Relaxed surfaces of FeZnSi2Co4 (P4/mmm)

Miller indices refer to the conventional cell with roughly a = 4.0 Å, c = 5.6 Å. A slab's termination, or an adsorbate's site, needn't be the most stable one. Unless it was free, the lattice is the bulk crystal's, which may come from another functional.

A (100) slab (12 Co, 3 Fe, 6 Si and 3 Zn atoms, net moment 20.3 μB), relaxed in r2SCAN with the first 12 atoms held:
24
Lattice="3.9464 0 0 0 5.56 0 0 0 24.0061" pbc="T T F"
Zn 1.973 2.78 5.566
Si 1.973 0 5.914
Co 0 1.348 5.87
Co 0 4.212 5.87
Fe 0 0 7.796
Co 1.973 1.381 7.804
Si 0 2.78 7.759
Co 1.973 4.179 7.804
Si 1.973 0 9.766
Co 0 1.358 9.766
Zn 1.973 2.78 9.766
Co 0 4.202 9.766
Fe 0 0 11.736
Co 1.973 1.352 11.744
Si 0 2.78 11.727
Co 1.973 4.208 11.744
Co 0 1.35 13.707
Zn 1.973 2.78 13.693
Co 0 4.21 13.707
Si 1.973 0 13.75
Fe 0 0 15.7
Co 1.973 1.407 15.677
Si 0 2.78 15.682
Co 1.973 4.153 15.677

A (100) slab with H added as an adsorbate (24 Co, 6 Fe, 1 H, 12 Si and 6 Zn atoms, net moment 40.3 μB), relaxed in r2SCAN with the first 24 atoms held:
49
Lattice="3.9464 5.56 0 -3.9464 5.56 0 0 0 24.0061" pbc="T T F"
Zn -1.973 2.78 5.566
Zn 1.973 2.78 5.566
Co 0 1.348 5.87
Co 0 4.212 5.87
Si -1.973 5.56 5.914
Si 1.973 5.56 5.914
Co 0 6.908 5.87
Co 0 9.772 5.87
Fe 0 0 7.796
Si 0 2.78 7.759
Co -1.973 4.179 7.804
Co 1.973 4.179 7.804
Fe 0 5.56 7.796
Co -1.973 6.941 7.804
Co 1.973 6.941 7.804
Si 0 8.34 7.759
Co 0 1.358 9.766
Zn -1.973 2.78 9.766
Zn 1.973 2.78 9.766
Co 0 4.202 9.766
Si -1.973 5.56 9.766
Si 1.973 5.56 9.766
Co 0 6.918 9.766
Co 0 9.762 9.766
Si 0 2.78 11.731
Co -1.973 4.209 11.737
Co 1.973 4.209 11.749
Fe 0.002 5.56 11.733
Fe 3.945 5.56 11.733
Co -1.973 6.912 11.737
Co 1.973 6.912 11.749
Si 0 8.34 11.731
Co 0.002 1.345 13.712
Zn -1.973 2.786 13.685
Co -0.002 4.217 13.712
Si -1.973 5.561 13.719
Co -0.002 6.905 13.712
Zn -1.973 8.335 13.685
Co 0.002 9.777 13.712
Si 1.973 5.561 13.752
Si 0 2.781 15.681
Co 1.973 4.139 15.66
Co -1.973 4.155 15.671
Fe 0.012 5.561 15.737
Fe 3.934 5.561 15.737
Co -1.973 6.967 15.671
Co 1.973 6.983 15.66
Si 0 8.341 15.681
H -1.973 5.561 16.62
